Relaxed structures from a DFT study of an adatom of Au on free-standing monolayer WS2 (2H) under 2% biaxial compression

They can include metastable forms and reference structures, such as a clean host or a free molecule. Learned potentials proposed many of the starting structures, and made any amorphous part.

A slab (AuS72W36, charge -1), relaxed in HSE06:
109
Lattice="18.5744 0 0 -9.2872 16.0859 0 0 0 19" pbc="T T F"
S 0.001 1.772 6.776
S 3.094 1.784 6.76
S 6.191 1.787 6.757
S 9.288 1.786 6.755
S 12.385 1.787 6.756
S 15.482 1.784 6.76
S -1.545 4.462 6.765
S 1.545 4.462 6.765
S 4.641 4.469 6.758
S 7.739 4.469 6.755
S 10.837 4.469 6.755
S 13.934 4.469 6.758
S 0 7.148 6.764
S 3.095 7.15 6.762
S 9.287 7.15 6.757
S -3.095 7.15 6.762
S 6.19 7.151 6.758
S 12.385 7.151 6.758
S -4.648 9.836 6.766
S -1.549 9.831 6.764
S 1.549 9.831 6.764
S 4.648 9.836 6.765
S 7.741 9.834 6.76
S 10.832 9.834 6.76
S -6.205 12.519 6.776
S -3.103 12.512 6.766
S 0 12.51 6.762
S 3.103 12.512 6.765
S 6.205 12.519 6.776
S 9.287 12.53 6.773
S -7.755 15.183 6.773
S -4.648 15.192 6.76
S -1.549 15.19 6.758
S 1.549 15.19 6.757
S 4.649 15.192 6.759
S 7.757 15.183 6.772
W 6.192 0 8.337
W 9.288 -0.001 8.336
W 12.383 0 8.336
W 1.552 2.675 8.347
W 4.644 2.682 8.337
W 7.74 2.681 8.334
W 10.835 2.681 8.334
W 13.931 2.681 8.337
W 17.025 2.675 8.347
W -3.095 5.361 8.341
W 0 5.36 8.345
W 3.095 5.361 8.341
W 6.191 5.362 8.336
W 9.288 5.361 8.335
W 12.384 5.362 8.337
W -4.644 8.044 8.341
W -1.548 8.043 8.343
W 1.548 8.043 8.343
W 4.644 8.044 8.341
W 7.739 8.042 8.337
W 10.835 8.042 8.337
W -3.097 10.725 8.345
W 0 10.724 8.343
W 3.097 10.725 8.344
W 6.198 10.724 8.347
W 9.286 10.733 8.333
W 12.376 10.724 8.347
W -4.648 13.41 8.347
W -1.549 13.405 8.341
W 1.549 13.405 8.34
W 4.647 13.41 8.346
W -6.199 16.082 8.333
W 6.2 16.081 8.332
W 7.751 13.411 8.375
W 10.823 13.411 8.375
W 9.288 16.073 8.375
S 0.001 1.792 9.939
S 3.102 1.781 9.922
S 6.193 1.788 9.914
S 9.288 1.788 9.915
S 12.382 1.788 9.914
S 15.475 1.78 9.922
S -1.549 4.466 9.923
S 1.55 4.466 9.923
S 4.645 4.467 9.919
S 7.741 4.467 9.915
S 10.835 4.467 9.915
S 13.93 4.466 9.919
S -3.097 7.149 9.921
S 0 7.149 9.924
S 3.097 7.148 9.921
S 6.193 7.149 9.918
S 9.287 7.147 9.915
S 12.381 7.149 9.919
S -4.647 9.831 9.923
S -1.548 9.831 9.924
S 1.548 9.831 9.923
S 4.646 9.83 9.922
S 7.747 9.828 9.922
S 10.826 9.829 9.922
S -6.188 12.509 9.939
S -3.097 12.514 9.923
S 0 12.513 9.921
S 3.097 12.514 9.922
S 6.187 12.509 9.939
S -4.647 15.2 9.922
S -1.548 15.194 9.918
S 1.549 15.194 9.918
S 4.647 15.2 9.921
S 9.287 12.522 9.967
S -7.748 15.187 9.966
S 7.749 15.186 9.966
Au 9.279 14.293 12.245

A slab (AuS72W36, charge +1), relaxed in HSE06:
109
Lattice="18.5744 0 0 -9.2872 16.0859 0 0 0 19" pbc="T T F"
S -0.002 1.792 6.823
S 3.098 1.792 6.823
S 6.191 1.787 6.821
S 9.287 1.788 6.815
S 12.383 1.788 6.815
S 15.479 1.787 6.821
S -1.549 4.47 6.818
S 1.548 4.468 6.821
S 4.645 4.47 6.819
S 7.74 4.468 6.815
S 10.835 4.468 6.814
S 13.93 4.468 6.815
S -3.096 7.149 6.815
S 0 7.149 6.815
S 3.096 7.149 6.815
S 6.192 7.149 6.815
S 9.288 7.149 6.815
S 12.382 7.149 6.815
S -4.643 9.829 6.819
S -1.548 9.83 6.815
S 1.548 9.83 6.814
S 4.644 9.83 6.815
S 7.739 9.829 6.819
S 10.835 9.831 6.821
S -6.189 12.507 6.823
S -3.096 12.511 6.821
S 0 12.512 6.815
S 3.096 12.512 6.815
S 6.192 12.511 6.821
S 9.285 12.507 6.823
S -7.739 15.192 6.842
S -4.639 15.192 6.823
S -1.546 15.193 6.818
S 1.548 15.193 6.815
S 4.642 15.193 6.818
S 7.734 15.192 6.823
W 3.116 0.012 8.408
W 6.198 -0.001 8.403
W 9.289 0.001 8.397
W 12.381 0.001 8.397
W 15.473 -0.001 8.403
W 18.554 0.012 8.408
W -1.55 2.687 8.403
W 1.548 2.684 8.406
W 4.646 2.687 8.403
W 7.741 2.682 8.398
W 10.835 2.682 8.395
W 13.929 2.682 8.398
W -3.098 5.363 8.397
W -0.001 5.364 8.399
W 3.097 5.364 8.399
W 6.194 5.363 8.397
W 9.288 5.362 8.395
W 12.382 5.362 8.395
W -4.643 8.04 8.397
W -1.548 8.043 8.396
W 1.548 8.043 8.395
W 4.644 8.043 8.396
W 7.739 8.04 8.397
W 10.835 8.041 8.398
W -6.188 10.719 8.403
W -3.094 10.722 8.399
W 0 10.724 8.395
W 3.095 10.724 8.395
W 6.19 10.722 8.399
W 9.284 10.719 8.403
W -4.641 13.404 8.406
W -1.545 13.405 8.399
W 1.548 13.405 8.396
W 4.641 13.405 8.399
W 7.737 13.404 8.406
W 10.835 13.381 8.409
S -7.739 15.192 9.926
S -0.006 1.801 9.985
S 3.102 1.802 9.985
S 6.198 1.791 9.981
S 9.29 1.788 9.977
S 12.381 1.788 9.977
S 15.473 1.791 9.981
S -1.551 4.477 9.98
S 1.548 4.477 9.981
S 4.647 4.477 9.98
S 7.742 4.47 9.977
S 10.835 4.468 9.976
S 13.929 4.47 9.977
S -3.095 7.15 9.977
S 6.191 7.149 9.977
S 9.287 7.147 9.977
S 12.383 7.147 9.977
S 0 7.152 9.977
S 3.096 7.152 9.977
S -4.638 9.823 9.98
S -1.545 9.829 9.977
S 1.548 9.83 9.976
S 4.641 9.829 9.977
S 7.734 9.823 9.98
S 10.835 9.823 9.982
S -6.182 12.498 9.985
S -3.088 12.507 9.981
S 0.003 12.51 9.977
S 3.093 12.51 9.977
S 6.184 12.507 9.981
S 9.278 12.499 9.985
S -4.628 15.191 9.985
S -1.539 15.191 9.98
S 1.548 15.192 9.977
S 4.635 15.191 9.98
S 7.724 15.191 9.985
Au -7.741 15.197 12.186

A slab (AuS72W36, net moment 1 μB), relaxed in HSE06:
109
Lattice="18.5744 0 0 -9.2872 16.0859 0 0 0 19" pbc="T T F"
S 0 1.786 6.792
S 3.096 1.788 6.789
S 6.192 1.788 6.79
S 9.287 1.787 6.79
S 12.383 1.788 6.79
S 15.478 1.788 6.789
S -1.548 4.468 6.792
S 1.548 4.468 6.792
S 4.644 4.469 6.79
S 7.74 4.468 6.79
S 10.835 4.468 6.791
S 13.931 4.469 6.791
S -3.096 7.15 6.792
S 0 7.149 6.792
S 3.095 7.15 6.792
S 6.191 7.149 6.791
S 9.287 7.149 6.79
S 12.384 7.149 6.791
S -4.644 9.831 6.793
S -1.548 9.831 6.792
S 1.548 9.83 6.792
S 4.644 9.831 6.792
S 7.739 9.83 6.79
S 10.835 9.83 6.79
S -6.193 12.512 6.793
S -3.097 12.511 6.792
S 0 12.511 6.792
S 3.096 12.511 6.792
S 6.193 12.512 6.792
S 9.287 12.513 6.791
S -7.741 15.191 6.791
S -4.643 15.192 6.79
S -1.547 15.192 6.79
S 1.547 15.192 6.79
S 4.643 15.192 6.789
S 7.741 15.191 6.791
W 3.097 0.001 8.367
W 6.192 0 8.37
W 9.287 0 8.371
W 12.382 0 8.37
W 15.477 0.001 8.367
W -1.548 2.68 8.372
W 1.548 2.68 8.371
W 4.644 2.682 8.37
W 7.74 2.681 8.37
W 10.835 2.681 8.371
W 13.93 2.682 8.37
W -3.096 5.362 8.371
W 0 5.362 8.372
W 3.096 5.362 8.371
W 6.192 5.362 8.371
W 9.287 5.362 8.371
W 12.383 5.362 8.371
W -4.644 8.043 8.372
W -1.548 8.043 8.372
W 1.548 8.043 8.372
W 4.644 8.043 8.371
W 7.739 8.042 8.37
W 10.835 8.042 8.371
W -6.193 10.724 8.372
W -3.096 10.724 8.372
W 0 10.724 8.372
W 3.096 10.724 8.372
W 6.193 10.724 8.372
W 9.287 10.722 8.368
W -7.741 13.406 8.375
W -4.644 13.406 8.372
W -1.548 13.405 8.372
W 1.548 13.405 8.371
W 4.644 13.406 8.371
W 7.741 13.406 8.374
W -9.287 16.084 8.375
S 0 1.789 9.953
S 3.098 1.787 9.95
S 6.192 1.788 9.95
S 9.287 1.787 9.951
S 12.383 1.788 9.95
S 15.477 1.787 9.95
S -1.548 4.468 9.951
S 1.548 4.468 9.951
S 4.644 4.468 9.951
S 7.74 4.468 9.951
S 10.835 4.468 9.951
S 13.931 4.468 9.951
S -3.096 7.149 9.952
S 0 7.149 9.952
S 3.096 7.149 9.952
S 6.192 7.149 9.951
S 9.287 7.149 9.951
S 12.383 7.149 9.952
S -4.644 9.83 9.952
S -1.548 9.831 9.953
S 1.548 9.83 9.952
S 4.644 9.83 9.951
S 7.74 9.829 9.951
S 10.834 9.829 9.951
S -6.19 12.511 9.954
S -3.096 12.512 9.952
S 0 12.512 9.952
S 3.096 12.512 9.951
S 6.19 12.511 9.953
S 9.287 12.518 9.956
S -7.744 15.19 9.956
S -4.643 15.194 9.95
S -1.548 15.193 9.951
S 1.548 15.193 9.951
S 4.643 15.194 9.95
S 7.744 15.189 9.956
Au 9.286 14.275 12.211

A slab (AuS72W36, net moment 1 μB), relaxed in HSE06:
109
Lattice="18.5744 0 0 -9.2872 16.0859 0 0 0 19" pbc="T T F"
S 0.001 1.785 6.725
S 3.095 1.785 6.725
S 6.19 1.786 6.72
S 9.287 1.787 6.716
S 12.384 1.787 6.717
S 15.48 1.787 6.72
S -1.547 4.467 6.719
S 1.548 4.465 6.721
S 4.643 4.467 6.718
S 7.739 4.467 6.716
S 10.835 4.468 6.715
S 13.932 4.468 6.716
S -3.096 7.15 6.717
S 0 7.148 6.717
S 3.095 7.148 6.716
S 6.191 7.149 6.716
S 9.287 7.15 6.716
S 12.383 7.15 6.716
S -4.645 9.832 6.719
S -1.549 9.831 6.717
S 1.547 9.831 6.716
S 4.644 9.831 6.717
S 7.74 9.831 6.719
S 10.835 9.832 6.72
S -6.193 12.513 6.725
S -3.099 12.513 6.722
S -0.001 12.512 6.717
S 3.096 12.512 6.717
S 6.194 12.513 6.721
S 9.288 12.513 6.725
S -7.74 15.192 6.727
S -4.646 15.193 6.725
S -1.549 15.192 6.719
S 1.548 15.192 6.717
S 4.645 15.192 6.719
S 7.741 15.193 6.725
W -0.001 0.001 8.308
W 3.097 0.001 8.307
W 6.192 0 8.302
W 9.287 0 8.298
W 12.383 0 8.298
W 15.477 0.001 8.302
W -1.549 2.682 8.302
W 1.548 2.68 8.305
W 4.645 2.682 8.301
W 7.74 2.681 8.297
W 10.835 2.681 8.296
W 13.931 2.681 8.298
W -3.096 5.362 8.297
W 0 5.362 8.299
W 3.096 5.362 8.299
W 6.192 5.362 8.297
W 9.287 5.362 8.295
W 12.383 5.362 8.296
W -4.644 8.043 8.297
W -1.548 8.043 8.297
W 1.548 8.043 8.296
W 4.644 8.043 8.296
W 7.739 8.042 8.297
W 10.835 8.042 8.297
W -6.192 10.723 8.302
W -3.096 10.724 8.3
W 0 10.724 8.297
W 3.096 10.724 8.296
W 6.191 10.724 8.299
W 9.286 10.722 8.302
W -7.74 13.403 8.308
W -4.645 13.405 8.306
W -1.548 13.405 8.3
W 1.548 13.405 8.297
W 4.643 13.405 8.299
W 7.739 13.405 8.306
S -0.003 1.792 9.887
S 3.099 1.792 9.887
S 6.194 1.789 9.881
S 9.288 1.788 9.877
S 12.382 1.788 9.877
S 15.476 1.789 9.881
S -1.549 4.471 9.88
S 1.548 4.471 9.881
S 4.645 4.471 9.879
S 7.74 4.469 9.876
S 10.835 4.468 9.876
S 13.93 4.469 9.877
S -3.096 7.149 9.877
S 6.191 7.149 9.876
S 9.287 7.148 9.877
S 12.383 7.148 9.877
S 0 7.15 9.877
S 3.096 7.15 9.877
S -4.643 9.828 9.88
S -1.547 9.83 9.878
S 1.548 9.83 9.876
S 4.642 9.829 9.877
S 7.738 9.827 9.879
S 10.834 9.827 9.881
S -6.19 12.507 9.887
S -3.094 12.51 9.882
S 0.001 12.511 9.878
S 3.095 12.511 9.878
S 6.189 12.51 9.881
S 9.284 12.506 9.887
S -7.739 15.192 9.878
S -4.639 15.193 9.887
S -1.546 15.193 9.88
S 1.548 15.192 9.877
S 4.641 15.192 9.88
S 7.734 15.192 9.887
Au -7.74 15.198 12.285

A slab (AuS72W36, charge -1), relaxed in HSE06:
109
Lattice="18.5744 0 0 -9.2872 16.0859 0 0 0 19" pbc="T T F"
S -0.011 1.791 6.766
S 3.081 1.78 6.783
S 6.175 1.791 6.766
S 9.272 1.794 6.762
S 12.369 1.794 6.76
S 15.466 1.795 6.762
S -1.559 4.476 6.763
S 1.536 4.469 6.771
S 4.627 4.469 6.771
S 7.722 4.476 6.762
S 10.82 4.477 6.759
S 13.918 4.477 6.759
S -3.108 7.16 6.763
S -0.013 7.158 6.767
S 3.082 7.156 6.769
S 6.176 7.158 6.767
S 9.271 7.16 6.762
S 12.369 7.159 6.761
S -4.659 9.843 6.766
S -1.566 9.844 6.771
S 1.533 9.839 6.769
S 4.631 9.839 6.769
S 7.73 9.844 6.771
S 10.823 9.843 6.766
S -6.206 12.538 6.778
S -3.123 12.527 6.783
S -0.022 12.521 6.771
S 3.082 12.518 6.768
S 6.185 12.521 6.771
S 9.287 12.527 6.783
S -7.738 15.192 6.778
S -4.674 15.191 6.778
S -1.567 15.2 6.766
S 1.532 15.198 6.763
S 4.631 15.198 6.763
S 7.73 15.2 6.766
W 6.169 0.003 8.339
W 9.273 0.008 8.342
W 12.369 0.008 8.342
W 15.464 0.009 8.343
W 18.568 0.003 8.34
W 7.726 2.689 8.342
W 10.821 2.689 8.339
W 13.916 2.689 8.339
W 17.012 2.689 8.342
W -0.014 5.369 8.346
W 3.082 5.369 8.35
W 6.177 5.369 8.346
W 9.273 5.37 8.341
W 12.369 5.37 8.339
W 15.465 5.37 8.341
W -1.562 8.052 8.346
W 1.534 8.051 8.348
W 4.63 8.051 8.348
W 7.726 8.052 8.346
W 10.821 8.05 8.341
W 13.917 8.051 8.342
W 3.082 10.732 8.348
W 6.179 10.733 8.35
W 12.369 10.741 8.339
W 1.533 13.413 8.346
W 4.631 13.413 8.346
W 1.531 2.683 8.353
W 4.632 2.682 8.353
W -3.117 10.733 8.353
W -0.015 10.733 8.35
W 9.28 10.733 8.353
W -7.742 13.421 8.381
W -4.67 13.42 8.381
W -1.566 13.418 8.354
W 7.73 13.418 8.353
W -6.206 16.08 8.381
S -0.02 1.79 9.929
S 3.082 1.8 9.946
S 6.183 1.789 9.928
S 9.275 1.796 9.92
S 12.369 1.797 9.92
S 15.463 1.797 9.92
S -1.564 4.475 9.924
S 1.532 4.474 9.928
S 4.631 4.474 9.928
S 7.727 4.475 9.923
S 10.822 4.476 9.919
S 13.915 4.476 9.92
S -3.112 7.157 9.923
S -0.016 7.157 9.926
S 3.082 7.157 9.929
S 6.179 7.157 9.926
S 9.275 7.157 9.923
S 12.369 7.156 9.919
S -4.666 9.836 9.928
S -1.565 9.838 9.928
S 1.534 9.838 9.929
S 4.63 9.838 9.929
S 7.728 9.838 9.928
S 10.829 9.836 9.927
S -3.107 12.517 9.946
S -0.015 12.522 9.929
S 3.082 12.521 9.926
S 6.179 12.522 9.928
S 9.27 12.517 9.946
S -1.565 15.209 9.928
S 1.533 15.203 9.924
S 4.63 15.203 9.924
S 7.728 15.208 9.929
S -6.206 12.53 9.972
S -7.744 15.195 9.973
S -4.667 15.195 9.973
Au -6.203 14.32 12.241

A slab (AuS72W36, charge +1), relaxed in rev-vdW-DF2:
109
Lattice="18.6587 0 0 -9.3293 16.1589 0 0 0 19" pbc="T T F"
S -0.003 1.803 6.814
S 3.112 1.803 6.815
S 6.22 1.796 6.815
S 9.329 1.796 6.81
S 12.439 1.796 6.81
S 15.548 1.796 6.815
S -1.556 4.491 6.813
S 1.555 4.49 6.815
S 4.666 4.491 6.813
S 7.775 4.488 6.81
S 10.884 4.489 6.809
S 13.993 4.488 6.81
S -3.11 7.182 6.81
S 0 7.182 6.811
S 3.11 7.182 6.811
S 6.22 7.181 6.81
S 9.33 7.181 6.81
S 12.438 7.181 6.81
S -4.663 9.872 6.813
S -1.555 9.875 6.811
S 1.555 9.875 6.81
S 4.664 9.875 6.811
S 7.773 9.872 6.813
S 10.884 9.875 6.815
S -6.215 12.562 6.815
S -3.109 12.568 6.816
S 0 12.568 6.811
S 3.109 12.568 6.811
S 6.218 12.567 6.815
S 9.324 12.562 6.815
S -7.775 15.261 6.826
S -4.658 15.26 6.815
S -1.552 15.261 6.813
S 1.555 15.262 6.81
S 4.662 15.261 6.813
S 7.767 15.26 6.814
W 3.131 0.012 8.416
W 6.226 -0.001 8.415
W 9.332 0.002 8.41
W 12.436 0.002 8.41
W 15.542 -0.001 8.415
W 18.637 0.012 8.415
W -1.558 2.7 8.415
W 1.555 2.696 8.416
W 4.667 2.7 8.415
W 7.776 2.694 8.411
W 10.884 2.694 8.409
W 13.992 2.694 8.411
W -0.001 5.389 8.412
W 3.111 5.389 8.412
W 6.222 5.388 8.41
W 9.33 5.386 8.409
W 12.438 5.386 8.409
W 15.546 5.388 8.41
W -1.556 8.079 8.41
W 1.555 8.08 8.409
W 4.665 8.079 8.41
W 7.775 8.076 8.41
W 10.884 8.077 8.411
W 13.994 8.077 8.41
W -6.215 10.767 8.415
W -3.109 10.771 8.412
W 0 10.772 8.409
W 3.109 10.772 8.409
W 6.218 10.77 8.412
W 9.325 10.767 8.415
W 10.884 13.441 8.416
W -4.662 13.464 8.417
W -1.553 13.466 8.412
W 1.555 13.466 8.41
W 4.662 13.466 8.412
W 7.772 13.464 8.416
S -7.775 15.261 9.931
S -0.007 1.809 10.012
S 3.116 1.809 10.013
S 6.225 1.799 10.011
S 9.332 1.797 10.009
S 12.437 1.797 10.009
S 15.543 1.799 10.011
S -1.558 4.497 10.011
S 1.555 4.496 10.012
S 4.668 4.497 10.011
S 7.777 4.49 10.009
S 10.884 4.489 10.007
S 13.992 4.49 10.009
S -3.11 7.182 10.009
S 0 7.185 10.009
S 3.11 7.185 10.009
S 6.219 7.182 10.009
S 9.329 7.179 10.009
S 12.439 7.179 10.009
S -4.659 9.868 10.011
S -1.553 9.873 10.009
S 1.555 9.875 10.008
S 4.662 9.873 10.009
S 7.769 9.868 10.011
S 10.884 9.869 10.011
S -6.211 12.556 10.013
S -3.103 12.564 10.012
S 0.002 12.567 10.009
S 3.107 12.567 10.009
S 6.213 12.564 10.012
S 9.321 12.556 10.013
S -4.65 15.26 10.013
S -1.546 15.26 10.011
S 1.555 15.261 10.009
S 4.655 15.26 10.011
S 7.759 15.26 10.012
Au -7.778 15.261 12.191

A slab (AuS72W36, net moment 1 μB), relaxed in rev-vdW-DF2:
109
Lattice="18.6587 0 0 -9.3293 16.1589 0 0 0 19" pbc="T T F"
S 0 1.797 6.731
S 3.112 1.797 6.732
S 6.221 1.796 6.733
S 9.331 1.795 6.733
S 12.44 1.796 6.733
S 15.549 1.796 6.732
S -1.555 4.49 6.733
S 1.555 4.488 6.734
S 4.666 4.49 6.733
S 7.775 4.489 6.733
S 10.885 4.489 6.733
S 13.994 4.489 6.733
S -3.109 7.183 6.734
S 0 7.183 6.734
S 3.11 7.182 6.734
S 6.22 7.182 6.733
S 9.33 7.182 6.733
S 12.44 7.182 6.734
S -4.664 9.875 6.735
S -1.555 9.876 6.735
S 1.555 9.876 6.735
S 4.665 9.875 6.734
S 7.774 9.874 6.733
S 10.885 9.874 6.734
S -6.218 12.567 6.733
S -3.11 12.569 6.736
S 0 12.568 6.735
S 3.11 12.568 6.735
S 6.221 12.569 6.735
S 9.329 12.567 6.732
S -7.774 15.261 6.726
S -4.663 15.261 6.732
S -1.553 15.261 6.734
S 1.556 15.261 6.734
S 4.664 15.261 6.733
S 7.774 15.261 6.731
W -0.001 0.002 8.328
W 3.112 0.002 8.329
W 6.222 0.001 8.332
W 9.33 0 8.332
W 12.44 0 8.332
W 15.548 0.001 8.33
W -1.555 2.695 8.33
W 1.556 2.692 8.332
W 4.667 2.695 8.331
W 7.776 2.693 8.331
W 10.885 2.693 8.331
W 13.994 2.694 8.331
W -3.11 5.387 8.331
W 0 5.387 8.332
W 3.111 5.386 8.332
W 6.221 5.387 8.331
W 9.33 5.386 8.331
W 12.44 5.387 8.332
W -4.664 8.08 8.332
W -1.555 8.08 8.333
W 1.555 8.08 8.332
W 4.665 8.08 8.332
W 7.775 8.079 8.332
W 10.885 8.079 8.332
W -6.219 10.772 8.332
W -3.11 10.773 8.334
W 0 10.773 8.333
W 3.11 10.773 8.333
W 6.22 10.773 8.332
W 9.329 10.771 8.331
W -7.774 13.464 8.329
W -4.665 13.467 8.334
W -1.555 13.466 8.334
W 1.556 13.466 8.333
W 4.665 13.466 8.332
W 7.776 13.467 8.332
S -0.002 1.798 9.931
S 3.113 1.798 9.931
S 6.221 1.796 9.93
S 9.33 1.796 9.93
S 12.44 1.796 9.93
S 15.549 1.797 9.929
S -1.555 4.49 9.93
S 1.555 4.489 9.93
S 4.666 4.489 9.93
S 7.775 4.489 9.93
S 10.885 4.489 9.93
S 13.994 4.489 9.93
S -3.11 7.182 9.931
S 0 7.182 9.931
S 3.11 7.182 9.93
S 6.22 7.182 9.93
S 9.33 7.181 9.93
S 12.439 7.182 9.93
S -4.665 9.875 9.932
S -1.555 9.875 9.931
S 1.556 9.875 9.931
S 4.665 9.875 9.931
S 7.775 9.874 9.931
S 10.884 9.874 9.931
S -6.22 12.567 9.933
S -3.11 12.569 9.932
S 0.001 12.569 9.932
S 3.111 12.569 9.931
S 6.221 12.569 9.931
S 9.33 12.566 9.932
S -7.775 15.261 9.905
S -4.662 15.263 9.932
S -1.554 15.262 9.931
S 1.556 15.262 9.931
S 4.665 15.262 9.93
S 7.772 15.263 9.931
Au -7.822 15.232 12.274

A slab (AuS72W36, charge -1), relaxed in rev-vdW-DF2:
109
Lattice="18.6587 0 0 -9.3293 16.1589 0 0 0 19" pbc="T T F"
S 0 1.781 6.791
S 3.107 1.793 6.775
S 6.218 1.795 6.773
S 9.329 1.794 6.771
S 12.44 1.795 6.773
S 15.552 1.793 6.775
S -1.552 4.482 6.782
S 1.552 4.482 6.782
S 4.662 4.489 6.774
S 7.773 4.489 6.771
S 10.885 4.489 6.771
S 13.997 4.489 6.774
S -3.108 7.182 6.779
S 0 7.181 6.781
S 3.109 7.182 6.779
S 6.217 7.184 6.774
S 9.329 7.183 6.773
S 12.441 7.184 6.774
S -4.669 9.88 6.782
S -1.556 9.875 6.781
S 1.556 9.875 6.781
S 4.669 9.88 6.782
S 7.775 9.878 6.775
S 10.884 9.878 6.775
S -6.232 12.575 6.791
S -3.117 12.568 6.782
S 0 12.566 6.779
S 3.117 12.568 6.782
S 6.232 12.575 6.791
S 9.329 12.585 6.785
S -7.789 15.253 6.785
S -4.668 15.26 6.775
S -1.556 15.258 6.774
S 1.556 15.258 6.774
S 4.668 15.26 6.775
S 7.789 15.252 6.785
W 6.22 -0.001 8.371
W 9.329 -0.001 8.371
W 12.439 -0.001 8.371
W 1.557 2.687 8.381
W 4.664 2.694 8.371
W 7.775 2.693 8.368
W 10.884 2.693 8.368
W 13.994 2.694 8.371
W 17.102 2.687 8.381
W -3.109 5.385 8.375
W 0 5.385 8.379
W 3.109 5.385 8.375
W 6.219 5.387 8.371
W 9.329 5.386 8.368
W 12.44 5.387 8.37
W -4.665 8.08 8.375
W -1.555 8.079 8.378
W 1.555 8.079 8.378
W 4.665 8.081 8.375
W 7.774 8.079 8.371
W 10.885 8.079 8.371
W -3.111 10.773 8.38
W 0 10.772 8.378
W 3.111 10.773 8.38
W 6.226 10.774 8.381
W 9.329 10.781 8.364
W 12.433 10.774 8.381
W -4.669 13.47 8.381
W -1.556 13.465 8.375
W 1.556 13.465 8.375
W 4.669 13.47 8.381
W 7.787 13.473 8.406
W 10.872 13.472 8.406
W 9.329 16.145 8.406
W -6.226 16.155 8.364
W 6.226 16.155 8.364
S 0 1.797 9.992
S 3.114 1.788 9.974
S 6.22 1.796 9.966
S 9.329 1.797 9.967
S 12.438 1.796 9.966
S 15.544 1.788 9.974
S -1.556 4.485 9.975
S 1.556 4.485 9.976
S 4.666 4.487 9.971
S 7.776 4.488 9.967
S 10.883 4.488 9.967
S 13.993 4.487 9.971
S -3.111 7.181 9.974
S 0 7.181 9.977
S 3.111 7.181 9.974
S 6.222 7.181 9.971
S 9.329 7.181 9.966
S 12.437 7.181 9.971
S -4.668 9.875 9.975
S -1.555 9.875 9.977
S 1.555 9.875 9.977
S 4.668 9.875 9.976
S 7.783 9.874 9.974
S 10.876 9.874 9.974
S -6.218 12.567 9.992
S -3.112 12.571 9.976
S 0 12.57 9.974
S 3.112 12.571 9.976
S 6.218 12.567 9.992
S 9.329 12.577 10.016
S -7.782 15.257 10.015
S -4.668 15.269 9.974
S -1.556 15.263 9.971
S 1.556 15.263 9.971
S 4.668 15.269 9.974
S 7.782 15.256 10.016
Au 9.325 14.361 12.229
